Relaxed point defects in Ba4Bi2O (I4mm)

Each is one defect in a periodic cell, named by the atoms that it adds and removes. Nearby atoms may have rearranged, and its site needn't be the most stable one. Unless it was free, the lattice is the bulk crystal's, which may come from another functional.

One Ba vacancy (Ba35Bi18O9), relaxed in r2SCAN+rVV10:
62
Lattice="-7.8897 -7.8897 -9.3836 -15.7794 0 -18.7672 15.7794 15.7794 0" pbc="T T T"
O -13.124 2.63 -27.834
O -18.422 -2.657 -27.747
O -7.89 7.685 -27.642
Bi -20.966 -5.26 -25.42
Ba -13.141 2.63 -25.113
Ba -5.234 10.52 -21.981
Bi -13.082 2.63 -21.469
Bi -13.186 -2.591 -21.333
Bi -7.89 2.63 -21.321
Bi -7.89 7.871 -21.312
Bi -2.593 7.85 -21.333
Ba -13.154 -5.26 -18.717
Ba -10.606 -2.544 -18.738
Ba -7.89 0 -18.711
Ba -13.379 0.271 -18.717
Ba -10.536 2.63 -18.749
Ba -7.89 5.26 -18.711
Ba -5.173 7.804 -18.738
Ba 0 7.925 -18.721
Ba -2.625 10.52 -18.717
Ba 0 13.114 -18.721
O -10.533 0.027 -18.364
O -5.247 5.232 -18.364
O 0 10.52 -18.269
Bi -13.151 -2.61 -16.175
Bi -7.89 2.63 -16.192
Bi -2.629 7.87 -16.175
Ba -10.548 0.004 -15.683
Ba -5.232 5.256 -15.683
Ba 0 10.52 -15.644
Ba -7.89 2.63 -12.751
Ba -7.89 -2.731 -12.71
Ba -2.652 7.893 -12.71
Ba 2.652 7.893 -12.71
Ba 2.652 13.146 -12.71
Ba -2.655 2.63 -12.597
Bi 5.192 10.52 -12.085
Bi -5.297 -0.039 -11.949
Bi 0 5.279 -11.928
Ba -2.716 -0.086 -9.355
Ba 0 2.63 -9.361
Ba 2.716 5.346 -9.355
Ba 2.647 10.52 -9.366
Ba -5.489 -2.901 -9.334
Ba 5.489 8.161 -9.334
Ba 5.489 12.878 -9.334
O -2.655 2.63 -9.067
O 2.643 7.917 -8.98
O 7.89 13.354 -8.875
Bi -5.261 -0.02 -6.791
Bi 0 0.004 -6.808
Bi 0 5.256 -6.808
Bi 5.261 5.279 -6.791
Bi 5.187 10.52 -6.653
Ba -2.658 -2.634 -6.3
Ba -2.638 2.63 -6.345
Ba 2.658 7.894 -6.3
Ba 7.89 7.977 -6.293
Ba 7.89 13.062 -6.293
Ba 0 0.101 -3.327
Ba 5.238 5.256 -3.327
Bi 13.186 13.189 -2.565
